Relaxed structures from a DFT study of the 180° domain wall on (10-10) in wurtzite Zn0.917Cd0.083O

They can include metastable forms and reference structures, such as a clean host or a free molecule. Learned potentials proposed many of the starting structures, and made any amorphous part.

The alloy with the wall at one place (Cd9O108Zn99), relaxed in r2SCAN+rVV10:
216
Lattice="10.4774 0 0.016 0 9.7649 -0.0007 0.0416 1.6246 25.4914" pbc="T T T"
O 8.117 8.858 0.946
O 8.24 2.345 1.004
O 2.992 2.37 0.994
Zn 5.02 2.371 1.009
Zn 10.269 2.376 1.016
Zn 5.081 5.582 1.016
O 8.244 5.604 0.983
Zn 10.266 5.574 0.999
O 2.93 8.837 0.967
Zn 5.007 8.853 1.006
Cd 10.386 8.859 0.97
O 3.083 5.599 1.133
Zn 2.441 0.733 1.898
O 5.612 0.731 1.874
Zn 7.592 0.719 1.876
O 0.4 3.98 1.924
Zn 2.379 3.979 1.927
O 5.67 3.96 1.93
Zn 7.641 3.976 1.887
O 5.631 7.232 1.901
Zn 7.613 7.231 1.885
O 0.475 0.876 2.02
O 0.479 7.073 2.001
Zn 2.449 7.217 1.977
O 3.1 0.561 3.732
Zn 5.06 0.714 3.763
O 8.212 0.729 3.756
Zn 10.18 0.738 3.832
Zn 5.043 3.991 3.802
O 8.223 3.984 3.767
Zn 10.199 3.998 3.801
O 3.086 4.087 3.753
Zn 5.01 7.209 3.774
O 8.275 7.211 3.754
Zn 10.243 7.185 3.84
O 3.041 7.24 3.851
O 5.73 8.838 4.576
Zn 7.611 2.358 4.695
O 0.413 5.574 4.747
Zn 2.39 5.619 4.738
O 5.645 5.614 4.748
Zn 7.619 5.608 4.694
Zn 2.317 8.834 4.719
Zn 7.686 8.841 4.686
O 0.337 8.858 4.709
Cd 2.386 2.318 4.769
O 5.606 2.34 4.751
O 0.214 2.372 4.76
O 8.276 5.578 6.543
O 8.217 2.377 6.564
O 3.021 5.596 6.612
Zn 5.003 5.577 6.619
Zn 10.244 5.579 6.622
O 2.82 8.869 6.621
Cd 4.999 8.86 6.611
O 8.235 8.854 6.594
Zn 10.239 8.859 6.626
Zn 5.051 2.374 6.661
Zn 10.186 2.374 6.667
O 3.087 2.345 6.819
O 0.372 0.734 7.521
Zn 7.645 0.75 7.497
Zn 7.623 3.994 7.511
O 0.375 7.218 7.516
Zn 2.346 7.197 7.53
Zn 7.651 7.183 7.487
Zn 2.344 0.725 7.613
O 0.405 3.978 7.561
Zn 2.381 4.004 7.581
O 5.657 3.996 7.571
O 5.693 0.837 7.686
O 5.693 7.093 7.652
O 8.336 0.881 9.317
O 8.338 7.059 9.312
Zn 10.291 0.76 9.429
O 3.044 4.009 9.432
Zn 5.019 3.98 9.44
O 8.273 3.987 9.371
O 2.999 7.217 9.392
Zn 10.296 7.176 9.423
O 2.988 0.709 9.485
Zn 4.985 0.738 9.523
Zn 10.244 3.995 9.457
Zn 4.989 7.217 9.489
O 0.382 2.37 10.334
Zn 2.406 2.393 10.302
Zn 7.652 2.396 10.295
Zn 7.62 5.562 10.302
Zn 2.359 8.817 10.303
O 0.287 8.853 10.329
Cd 7.783 8.852 10.338
O 5.625 2.374 10.38
O 0.418 5.59 10.361
Zn 2.446 5.607 10.362
O 5.599 5.592 10.384
O 5.514 8.851 10.423
O 2.403 2.508 12.25
O 2.355 8.693 12.245
Zn 0.395 2.382 12.305
Zn 5.74 2.387 12.339
O 7.771 2.373 12.261
Zn 0.444 5.598 12.331
O 2.464 5.6 12.323
Zn 5.673 5.604 12.347
O 7.7 5.587 12.263
Zn 0.355 8.831 12.318
Zn 5.707 8.837 12.384
O 7.72 8.851 12.504
Zn 3.102 4.011 13.243
Zn 8.319 3.995 13.207
Zn 3.076 7.195 13.237
O 5.047 7.219 13.249
Zn 8.319 7.151 13.239
Cd 3.059 10.475 13.2
O 5.231 10.513 13.245
Zn 8.338 10.547 13.239
O 5.08 3.977 13.257
O 10.295 3.992 13.267
O 10.295 7.204 13.279
O 10.343 10.497 13.263
Zn 0.48 3.983 15.108
O 2.453 3.983 15.115
Zn 5.726 3.971 15.126
O 7.692 3.994 15.071
O 7.604 7.04 15.051
Zn 0.525 7.204 15.112
O 2.501 7.223 15.132
Zn 5.652 7.197 15.13
Zn 0.479 10.511 15.143
Zn 5.722 10.533 15.144
O 7.684 10.657 15.084
O 2.437 10.5 15.284
Cd 8.31 8.822 16.029
O 5.099 8.877 16.017
Zn 3.093 2.39 16.078
O 5.064 2.372 16.068
Zn 8.354 2.438 16.052
O 10.329 2.373 16.082
Zn 3.088 5.588 16.07
O 5.056 5.567 16.054
Zn 8.337 5.553 16.068
O 10.319 5.602 16.061
Zn 3.102 8.845 16.085
O 10.488 8.842 16.077
Zn 0.53 2.381 17.922
Zn 5.672 2.382 17.941
O 7.635 2.505 17.868
Zn 0.463 5.586 17.915
O 2.434 5.581 17.927
Zn 5.733 5.581 17.902
O 7.711 5.602 17.939
Zn 0.565 8.848 17.944
Zn 5.617 8.857 17.927
O 2.503 2.383 17.952
O 2.537 8.858 17.972
O 7.565 8.706 18.057
O 4.991 7.189 18.724
Zn 3.116 3.998 18.881
O 5.091 4.001 18.906
Zn 8.332 4.009 18.904
O 10.309 3.975 18.875
Zn 3.041 7.192 18.875
Zn 8.395 7.173 18.905
O 10.373 7.227 18.869
Zn 3.106 10.516 18.87
O 5.109 10.507 18.901
Cd 8.325 10.518 18.934
O 10.5 10.496 18.87
Zn 0.479 3.972 20.722
O 2.448 3.954 20.723
Zn 0.482 7.211 20.745
O 2.485 10.529 20.734
Zn 5.721 3.948 20.777
O 7.706 3.969 20.774
O 2.485 7.215 20.776
Cd 5.719 7.234 20.759
O 7.894 7.204 20.802
Zn 0.515 10.509 20.761
Zn 5.666 10.521 20.809
O 7.628 10.491 20.986
O 10.346 8.86 21.637
Zn 3.091 2.369 21.698
O 5.058 2.371 21.732
O 10.312 2.365 21.67
Zn 3.073 5.55 21.678
Zn 8.383 5.556 21.729
O 10.354 5.584 21.695
Zn 3.051 8.896 21.656
Zn 8.376 8.854 21.744
Zn 8.339 2.374 21.762
O 5.034 5.465 21.808
O 5.004 8.98 21.814
Zn 0.482 2.378 23.528
O 2.386 5.436 23.504
Zn 0.41 8.864 23.516
O 2.367 9.022 23.487
O 2.455 2.356 23.572
Zn 5.691 2.356 23.601
O 7.665 2.382 23.611
Zn 0.428 5.562 23.574
Zn 5.755 5.567 23.632
O 7.747 5.583 23.596
O 7.716 8.831 23.601
Zn 5.735 8.878 23.637
O 10.245 10.511 24.319
Zn 3.09 3.941 24.512
O 10.338 3.95 24.534
O 5.113 3.968 24.54
Zn 8.313 3.962 24.534
Cd 3.001 7.239 24.482
O 5.267 7.217 24.547
Zn 8.313 7.218 24.509
O 10.388 7.228 24.507
Zn 3.088 10.518 24.481
O 5.105 10.499 24.533
Zn 8.246 10.497 24.476

The alloy with the wall at one place (Cd9O108Zn99), relaxed in r2SCAN+rVV10:
216
Lattice="10.4774 0 0 0 9.7649 0 0.0806 1.6229 25.4915" pbc="T T T"
O 8.233 2.346 1.011
O 2.981 2.371 0.986
Zn 5.013 2.373 0.998
Zn 10.259 2.377 1.013
Zn 5.072 5.583 1.004
O 8.236 5.605 0.99
Zn 10.256 5.576 0.998
O 2.92 8.839 0.959
Zn 4.999 8.854 0.998
O 8.107 8.859 0.951
Cd 10.373 8.862 0.968
O 3.071 5.601 1.122
Zn 2.431 0.734 1.888
O 5.601 0.734 1.861
Zn 7.58 0.72 1.881
O 0.387 3.98 1.943
Zn 2.365 3.981 1.914
O 5.662 3.962 1.914
Zn 7.633 3.977 1.895
O 5.619 7.231 1.887
Zn 7.601 7.232 1.891
O 0.465 0.877 2.037
O 0.467 7.076 2.017
Zn 2.437 7.219 1.965
O 3.089 0.562 3.725
O 3.071 4.091 3.74
Zn 5.05 0.719 3.751
O 8.197 0.732 3.763
Zn 10.163 0.739 3.833
Zn 5.03 3.993 3.783
O 8.209 3.985 3.778
Zn 10.184 3.997 3.808
O 3.027 7.243 3.841
Zn 4.997 7.208 3.76
O 8.259 7.212 3.761
Zn 10.225 7.189 3.841
O 5.723 8.839 4.545
Cd 2.357 2.321 4.74
O 5.595 2.348 4.727
Zn 7.598 2.358 4.705
Zn 2.362 5.621 4.713
O 5.632 5.612 4.724
Zn 7.604 5.611 4.701
Zn 2.284 8.836 4.693
Zn 7.674 8.844 4.693
O 0.309 8.861 4.737
O 0.19 2.37 4.787
O 0.39 5.578 4.768
Zn 5.026 2.392 6.635
O 8.209 2.371 6.58
O 2.998 5.598 6.587
Zn 4.98 5.565 6.593
O 8.264 5.587 6.556
Zn 10.235 5.587 6.643
O 2.776 8.871 6.599
Cd 4.955 8.858 6.569
O 8.227 8.857 6.604
Zn 10.18 2.363 6.694
Zn 10.234 8.865 6.659
O 3.062 2.352 6.794
Zn 7.641 0.746 7.491
Zn 2.405 4.01 7.548
O 5.62 3.998 7.543
Zn 7.636 3.996 7.498
Zn 2.359 7.197 7.495
Zn 7.644 7.192 7.473
O 0.329 0.735 7.583
Zn 2.368 0.73 7.58
O 5.638 0.835 7.596
O 0.37 3.978 7.566
O 5.632 7.098 7.577
O 0.328 7.219 7.559
O 7.671 0.862 9.441
O 7.674 7.085 9.423
O 2.505 0.722 9.542
Zn 5.658 0.763 9.549
Zn 0.445 3.986 9.538
O 2.459 4.015 9.502
Zn 5.675 3.989 9.51
O 7.702 3.984 9.462
Zn 0.487 7.208 9.529
O 2.516 7.207 9.452
Zn 5.662 7.182 9.528
Zn 0.472 0.742 9.557
Zn 3.088 2.394 10.378
Zn 8.338 2.404 10.385
O 10.313 2.36 10.431
Zn 3.084 5.61 10.43
Zn 8.346 5.558 10.394
Zn 3.109 8.823 10.379
O 5.122 8.851 10.435
Cd 8.315 8.851 10.43
O 10.489 8.85 10.448
O 5.063 2.385 10.454
O 5.058 5.581 10.461
O 10.325 5.609 10.451
O 2.389 2.515 12.213
O 2.447 8.706 12.228
Zn 0.436 2.383 12.312
Zn 5.78 2.388 12.292
O 7.756 2.375 12.271
Zn 0.487 5.602 12.324
O 2.453 5.606 12.3
Zn 5.73 5.595 12.313
O 7.704 5.587 12.258
Zn 5.737 8.835 12.335
Zn 0.489 8.832 12.352
O 7.7 8.849 12.514
Zn 3.112 4.013 13.235
O 5.09 3.974 13.241
Zn 8.332 3.996 13.231
Zn 3.11 7.186 13.246
O 5.079 7.213 13.228
Cd 3.086 10.51 13.223
O 5.257 10.512 13.221
O 10.307 3.996 13.258
Zn 8.347 7.156 13.25
O 10.325 7.213 13.272
Zn 8.357 10.541 13.25
O 10.366 10.491 13.259
Zn 0.488 3.983 15.113
O 2.464 3.981 15.105
Zn 5.726 3.968 15.108
O 7.695 3.993 15.082
O 7.621 7.035 15.054
Zn 0.534 7.201 15.124
O 2.513 7.22 15.129
Zn 5.667 7.195 15.111
Zn 5.735 10.53 15.122
O 7.698 10.655 15.09
Zn 0.482 10.511 15.157
O 2.443 10.499 15.291
O 5.067 5.567 16.044
Cd 8.318 8.819 16.036
O 5.112 8.875 16.006
Zn 3.103 2.392 16.082
O 5.073 2.366 16.058
Zn 8.361 2.437 16.061
O 10.336 2.376 16.075
Zn 3.099 5.585 16.069
Zn 8.345 5.551 16.078
O 10.327 5.599 16.055
Zn 3.115 8.843 16.084
O 10.496 8.839 16.072
Zn 0.535 2.381 17.93
Zn 5.677 2.379 17.932
O 7.64 2.503 17.875
Zn 0.469 5.585 17.924
O 2.44 5.578 17.924
Zn 5.737 5.579 17.894
O 7.715 5.601 17.945
Zn 5.622 8.856 17.918
O 2.508 2.383 17.952
Zn 0.572 8.847 17.953
O 2.544 8.857 17.97
O 7.569 8.704 18.062
O 4.995 7.188 18.716
Zn 3.121 3.998 18.881
O 5.095 3.999 18.9
Zn 8.335 4.008 18.91
O 10.312 3.974 18.867
Zn 3.046 7.19 18.873
Zn 8.399 7.172 18.911
O 10.377 7.226 18.86
Zn 3.111 10.515 18.869
O 5.113 10.505 18.895
Cd 8.329 10.516 18.939
O 10.504 10.495 18.861
Zn 0.48 3.971 20.73
O 2.449 3.954 20.721
O 2.486 10.529 20.731
Zn 5.722 3.947 20.771
O 7.707 3.968 20.779
Zn 0.483 7.21 20.753
O 2.486 7.214 20.773
Cd 5.72 7.234 20.751
O 7.895 7.203 20.806
Zn 0.516 10.508 20.769
Zn 5.667 10.52 20.803
O 7.629 10.491 20.99
O 10.346 8.859 21.628
Zn 3.092 2.368 21.695
O 5.059 2.37 21.727
O 10.311 2.364 21.662
Zn 3.074 5.549 21.675
Zn 8.383 5.556 21.734
O 10.353 5.584 21.687
Zn 3.051 8.896 21.651
Zn 8.376 8.853 21.748
Zn 8.338 2.374 21.767
O 5.035 5.464 21.801
O 5.004 8.979 21.808
Zn 0.477 2.378 23.537
O 2.38 5.435 23.499
Zn 0.406 8.863 23.524
O 2.362 9.023 23.48
O 2.45 2.356 23.566
Zn 5.689 2.356 23.596
O 7.664 2.382 23.616
Zn 0.423 5.562 23.583
Zn 5.755 5.567 23.625
O 7.746 5.583 23.601
O 7.715 8.83 23.606
Zn 5.734 8.879 23.631
O 10.243 10.511 24.314
Zn 3.085 3.941 24.505
O 10.336 3.95 24.53
O 5.106 3.968 24.53
Zn 8.31 3.961 24.541
Cd 2.999 7.239 24.47
O 5.263 7.217 24.536
Zn 8.31 7.218 24.517
O 10.386 7.228 24.503
Zn 3.083 10.517 24.474
O 5.1 10.498 24.525
Zn 8.242 10.497 24.482

The alloy with the wall at one place (Cd9O108Zn99), relaxed in r2SCAN+rVV10:
216
Lattice="10.4774 0 0 0 9.7649 0 0.0806 1.6229 25.4915" pbc="T T T"
O 8.25 2.345 1.015
O 3.003 2.37 0.999
Zn 5.032 2.371 1.008
Zn 10.277 2.377 1.013
Zn 5.093 5.584 1.014
O 8.254 5.605 0.995
Zn 10.274 5.575 0.998
O 2.941 8.838 0.971
Zn 5.018 8.854 1.006
O 8.126 8.858 0.957
Cd 10.393 8.86 0.97
O 3.094 5.601 1.136
Zn 2.452 0.733 1.902
O 5.623 0.732 1.873
Zn 7.603 0.72 1.888
O 0.411 3.98 1.939
Zn 2.389 3.98 1.93
O 5.683 3.961 1.925
Zn 7.654 3.977 1.9
O 5.641 7.233 1.9
Zn 7.624 7.232 1.899
O 0.486 0.877 2.034
O 0.49 7.074 2.016
Zn 2.459 7.219 1.981
O 3.114 0.562 3.736
Zn 5.074 0.714 3.763
O 8.226 0.73 3.768
Zn 10.193 0.739 3.83
Zn 5.057 3.993 3.795
O 8.238 3.985 3.78
Zn 10.213 3.999 3.802
O 3.099 4.091 3.755
Zn 5.023 7.211 3.773
O 8.288 7.213 3.766
Zn 10.256 7.187 3.84
O 3.054 7.242 3.854
O 5.744 8.839 4.575
O 5.623 2.345 4.741
Zn 7.629 2.358 4.711
Zn 2.402 5.621 4.739
O 5.662 5.614 4.739
Zn 7.638 5.61 4.711
Zn 2.332 8.836 4.724
Zn 7.7 8.843 4.7
O 0.351 8.861 4.728
Cd 2.4 2.32 4.768
O 0.229 2.372 4.779
O 0.425 5.576 4.767
Zn 5.069 2.381 6.645
O 8.236 2.379 6.58
O 3.035 5.599 6.611
Zn 5.017 5.574 6.603
O 8.294 5.58 6.56
Zn 10.261 5.58 6.629
O 2.833 8.871 6.625
Cd 5.014 8.858 6.61
O 8.25 8.856 6.606
Zn 10.252 8.863 6.628
Zn 10.203 2.372 6.671
O 3.104 2.345 6.817
Zn 7.681 0.752 7.527
Zn 7.645 3.996 7.534
O 0.38 7.224 7.545
Zn 2.352 7.199 7.533
Zn 7.68 7.185 7.512
O 0.377 0.734 7.559
Zn 2.35 0.729 7.615
O 0.423 3.976 7.584
Zn 2.402 4.005 7.584
O 5.675 3.999 7.564
O 5.716 7.084 7.635
O 5.723 0.845 7.658
O 8.351 7.085 9.345
O 8.363 0.865 9.354
O 3.055 4.018 9.431
Zn 5.029 3.989 9.422
O 8.294 3.986 9.393
O 2.992 7.207 9.39
Zn 4.973 7.18 9.445
Zn 10.306 7.204 9.44
O 2.98 0.722 9.483
Zn 10.316 0.747 9.46
Zn 4.963 0.769 9.462
Zn 10.265 3.986 9.458
Zn 2.398 2.405 10.334
Zn 7.64 2.393 10.321
Zn 7.623 5.569 10.333
Zn 2.367 8.818 10.333
O 5.488 8.854 10.33
O 0.428 2.372 10.402
O 5.67 2.373 10.354
O 0.439 5.595 10.392
Zn 2.41 5.606 10.382
O 5.652 5.592 10.392
O 0.368 8.854 10.407
Cd 7.662 8.857 10.362
O 3.114 2.54 12.148
Zn 5.079 2.412 12.224
O 8.255 2.363 12.202
O 3.044 5.6 12.244
O 8.293 5.598 12.192
O 3.05 8.692 12.157
Zn 5.016 8.819 12.234
Zn 10.243 2.349 12.271
Zn 5.017 5.588 12.262
Zn 10.27 5.611 12.26
Zn 10.282 8.859 12.331
O 8.303 8.858 12.451
Zn 7.702 3.994 13.136
Zn 7.643 7.164 13.146
O 5.542 10.489 13.131
Zn 7.62 10.542 13.143
O 0.369 3.978 13.181
Zn 2.4 4.017 13.168
O 5.679 3.995 13.171
O 0.408 7.212 13.202
Zn 2.436 7.183 13.184
O 5.617 7.22 13.151
O 0.306 10.51 13.241
Cd 2.574 10.511 13.173
O 2.436 3.981 15.135
Zn 5.713 3.973 15.136
O 7.734 3.998 15.094
O 7.621 7.048 15.084
Zn 5.617 7.196 15.128
Zn 5.601 10.528 15.119
O 7.603 10.665 15.085
Zn 0.409 3.972 15.151
Zn 0.484 7.203 15.171
O 2.516 7.217 15.151
Zn 0.456 10.511 15.201
O 2.461 10.5 15.328
Zn 8.324 2.417 16.044
O 5.051 5.565 16.046
O 5.082 8.867 16.012
Cd 8.292 8.855 15.998
Zn 3.077 2.407 16.094
O 5.047 2.382 16.06
O 10.301 2.363 16.1
Zn 3.081 5.578 16.065
Zn 8.331 5.561 16.081
O 10.312 5.6 16.074
Zn 3.089 8.831 16.1
O 10.471 8.842 16.096
Zn 5.669 2.377 17.937
O 7.627 2.499 17.874
Zn 0.469 5.582 17.944
O 2.437 5.577 17.934
Zn 5.73 5.579 17.901
Zn 5.624 8.855 17.921
Zn 0.525 2.379 17.952
O 2.496 2.383 17.97
O 7.704 5.599 17.954
O 7.569 8.706 18.045
Zn 0.558 8.845 17.978
O 2.528 8.853 17.989
O 4.991 7.19 18.719
Zn 3.115 3.998 18.893
O 5.089 3.998 18.904
Zn 8.326 4.003 18.908
O 10.304 3.973 18.878
Zn 3.042 7.187 18.883
Zn 8.39 7.175 18.905
O 10.369 7.22 18.873
Zn 3.104 10.512 18.878
O 5.107 10.501 18.897
Cd 8.319 10.513 18.938
O 10.494 10.495 18.878
Zn 0.479 3.97 20.74
O 2.448 3.953 20.734
O 2.486 10.528 20.744
Zn 5.723 3.946 20.776
O 7.706 3.966 20.783
Zn 0.483 7.208 20.762
O 2.487 7.212 20.784
Cd 5.72 7.232 20.755
O 7.895 7.205 20.806
Zn 0.517 10.507 20.782
Zn 5.666 10.519 20.807
O 7.628 10.489 20.992
O 10.348 8.857 21.637
Zn 3.094 2.367 21.705
O 5.062 2.369 21.733
O 10.312 2.364 21.671
Zn 3.078 5.548 21.687
Zn 8.383 5.557 21.734
O 10.354 5.583 21.695
Zn 3.054 8.894 21.662
Zn 8.339 2.372 21.77
O 5.039 5.463 21.808
Zn 8.378 8.852 21.752
O 5.008 8.978 21.815
Zn 0.487 2.377 23.543
O 2.39 5.435 23.512
Zn 0.415 8.862 23.53
O 2.372 9.021 23.493
O 2.461 2.355 23.579
Zn 5.697 2.355 23.601
O 7.672 2.381 23.621
Zn 0.432 5.561 23.587
Zn 5.763 5.567 23.632
O 7.754 5.583 23.604
O 7.723 8.83 23.611
Zn 5.742 8.877 23.636
O 10.253 10.51 24.318
Zn 3.097 3.94 24.518
O 10.346 3.949 24.532
O 5.119 3.967 24.54
Zn 8.32 3.961 24.544
Cd 3.009 7.238 24.486
O 5.274 7.217 24.545
Zn 8.32 7.218 24.52
O 10.396 7.227 24.506
Zn 3.095 10.516 24.486
O 5.112 10.498 24.533
Zn 8.253 10.497 24.487

The alloy with the wall at one place (Cd9O108Zn99), relaxed in r2SCAN+rVV10:
216
Lattice="10.4774 0 0 0 9.7649 0 0.0806 1.6229 25.4915" pbc="T T T"
O 8.245 2.345 1.017
O 2.994 2.37 0.998
Zn 5.023 2.371 1.01
Zn 10.272 2.377 1.009
Zn 5.084 5.583 1.018
O 8.247 5.605 0.996
Zn 10.267 5.575 0.994
O 2.933 8.838 0.972
Zn 5.009 8.854 1.01
O 8.119 8.858 0.957
Cd 10.387 8.859 0.963
O 3.086 5.601 1.137
Zn 2.446 0.734 1.903
O 5.617 0.732 1.876
Zn 7.597 0.719 1.889
O 0.405 3.98 1.934
Zn 2.384 3.979 1.932
O 5.676 3.96 1.928
Zn 7.647 3.976 1.9
O 5.635 7.233 1.903
Zn 7.617 7.232 1.899
O 0.48 0.876 2.028
O 0.484 7.074 2.011
Zn 2.453 7.218 1.982
O 3.111 0.563 3.736
Zn 5.07 0.715 3.767
O 8.223 0.73 3.768
Zn 10.191 0.739 3.826
Zn 5.054 3.992 3.8
O 8.235 3.985 3.779
Zn 10.211 3.998 3.797
O 3.097 4.09 3.756
Zn 5.02 7.211 3.777
O 8.285 7.213 3.766
Zn 10.253 7.188 3.835
O 3.052 7.242 3.854
O 5.742 8.839 4.579
O 5.621 2.344 4.747
Zn 7.627 2.358 4.71
Zn 2.402 5.621 4.742
O 5.66 5.614 4.744
Zn 7.636 5.61 4.709
Zn 2.331 8.836 4.726
Zn 7.697 8.843 4.7
O 0.35 8.861 4.722
Cd 2.4 2.321 4.774
O 0.228 2.372 4.771
O 0.425 5.576 4.759
O 8.237 2.38 6.578
O 3.039 5.6 6.613
Zn 5.02 5.575 6.611
O 8.295 5.58 6.557
Zn 10.264 5.581 6.62
O 2.838 8.872 6.626
Cd 5.018 8.861 6.616
O 8.251 8.857 6.606
Zn 10.254 8.864 6.623
Zn 5.072 2.381 6.654
Zn 10.205 2.373 6.663
O 3.108 2.345 6.821
O 0.381 0.735 7.548
Zn 7.687 0.754 7.527
Zn 7.647 3.997 7.533
O 0.386 7.223 7.533
Zn 2.358 7.2 7.537
Zn 7.684 7.184 7.511
Zn 2.354 0.728 7.618
O 0.43 3.977 7.571
Zn 2.409 4.006 7.59
O 5.677 4 7.574
O 5.72 7.087 7.644
O 5.728 0.845 7.67
O 8.36 7.086 9.341
O 8.372 0.869 9.354
O 3.064 4.02 9.436
Zn 5.037 3.99 9.434
O 8.299 3.985 9.389
Zn 10.27 3.988 9.441
O 3 7.207 9.393
Zn 10.316 7.203 9.426
O 2.985 0.723 9.484
Zn 10.326 0.749 9.451
Zn 4.966 0.768 9.473
Zn 4.978 7.182 9.455
Zn 2.417 2.407 10.346
Zn 7.639 2.394 10.323
Zn 7.638 5.569 10.336
Cd 7.654 8.86 10.347
O 0.443 2.378 10.384
O 5.669 2.372 10.372
O 0.448 5.593 10.38
Zn 2.421 5.607 10.392
O 5.663 5.596 10.403
Zn 2.397 8.818 10.352
O 0.392 8.852 10.382
O 5.48 8.855 10.358
Zn 5.085 2.39 12.246
O 8.238 2.376 12.201
Zn 10.215 2.382 12.229
O 3.125 2.519 12.166
O 3.06 5.606 12.249
O 8.292 5.592 12.193
Zn 10.267 5.604 12.24
O 3.077 8.707 12.182
Zn 5.033 5.599 12.267
Zn 5.039 8.832 12.273
Zn 10.248 8.838 12.272
O 8.282 8.85 12.43
O 0.413 3.978 13.177
Zn 2.387 4.016 13.177
O 5.693 3.996 13.199
Zn 7.664 3.998 13.161
O 0.441 7.218 13.166
Zn 2.409 7.188 13.193
O 5.664 7.217 13.209
Zn 7.636 7.161 13.179
O 0.252 10.509 13.173
Cd 2.42 10.51 13.161
O 5.631 10.492 13.182
Zn 7.635 10.541 13.181
O 3.046 3.989 15.042
Zn 5.026 3.987 15.05
O 8.305 3.989 15.02
O 8.378 7.033 14.979
Zn 10.336 7.196 15.05
O 8.311 10.673 15.019
Zn 10.277 3.971 15.064
O 3.019 7.221 15.074
Zn 5.01 7.214 15.082
Zn 5.04 10.498 15.082
Zn 10.282 10.536 15.089
O 3.073 10.49 15.229
O 0.446 2.376 15.992
Zn 2.477 2.392 16.006
O 5.594 2.369 15.988
Zn 7.618 2.44 15.96
O 0.427 5.581 15.981
Zn 2.446 5.589 15.987
O 5.65 5.592 15.968
Zn 7.682 5.551 15.998
Zn 2.447 8.837 16.012
Cd 7.781 8.829 15.968
O 0.362 8.862 15.977
O 5.524 8.855 15.989
O 7.62 2.505 17.905
Zn 0.425 5.579 17.946
Zn 5.663 5.583 17.935
Zn 5.561 8.855 17.945
Zn 0.491 2.382 17.962
O 2.518 2.375 17.966
Zn 5.609 2.371 17.963
O 2.445 5.576 17.954
O 7.695 5.603 17.963
Zn 0.46 8.848 17.96
O 2.474 8.856 17.975
O 7.554 8.702 18.105
O 4.952 7.193 18.736
Zn 3.095 3.992 18.885
O 5.07 3.996 18.914
Zn 8.31 4.013 18.904
O 10.29 3.973 18.873
Zn 3.002 7.203 18.869
Zn 8.368 7.16 18.918
O 10.346 7.217 18.86
Zn 3.073 10.497 18.86
O 5.076 10.499 18.912
Cd 8.289 10.522 18.945
O 10.465 10.501 18.866
Zn 0.469 3.97 20.741
O 2.434 3.951 20.734
O 2.468 10.524 20.735
Zn 5.714 3.946 20.786
O 7.695 3.967 20.785
Zn 0.468 7.209 20.758
O 2.467 7.215 20.782
Cd 5.708 7.235 20.765
O 7.88 7.199 20.821
Zn 0.501 10.506 20.774
Zn 5.65 10.518 20.82
O 7.609 10.49 21.006
O 10.332 8.857 21.629
Zn 3.078 2.363 21.7
O 5.046 2.37 21.737
O 10.299 2.362 21.664
Zn 3.063 5.55 21.679
Zn 8.371 5.552 21.743
O 10.342 5.583 21.689
Zn 3.036 8.894 21.66
Zn 8.326 2.373 21.772
O 5.024 5.464 21.811
Zn 8.361 8.852 21.754
O 4.989 8.977 21.822
Zn 0.476 2.376 23.538
O 2.38 5.436 23.509
Zn 0.402 8.862 23.524
O 2.358 9.021 23.494
O 2.449 2.354 23.577
Zn 5.685 2.355 23.605
O 7.659 2.382 23.624
Zn 0.423 5.561 23.584
Zn 5.75 5.566 23.634
O 7.741 5.581 23.611
O 7.71 8.829 23.615
Zn 5.73 8.877 23.642
O 10.24 10.509 24.311
Zn 3.086 3.94 24.515
O 10.335 3.949 24.527
O 5.107 3.967 24.542
Zn 8.309 3.96 24.548
Cd 2.998 7.238 24.486
O 5.263 7.216 24.549
Zn 8.309 7.217 24.522
O 10.384 7.227 24.5
Zn 3.084 10.516 24.486
O 5.101 10.498 24.536
Zn 8.241 10.497 24.488
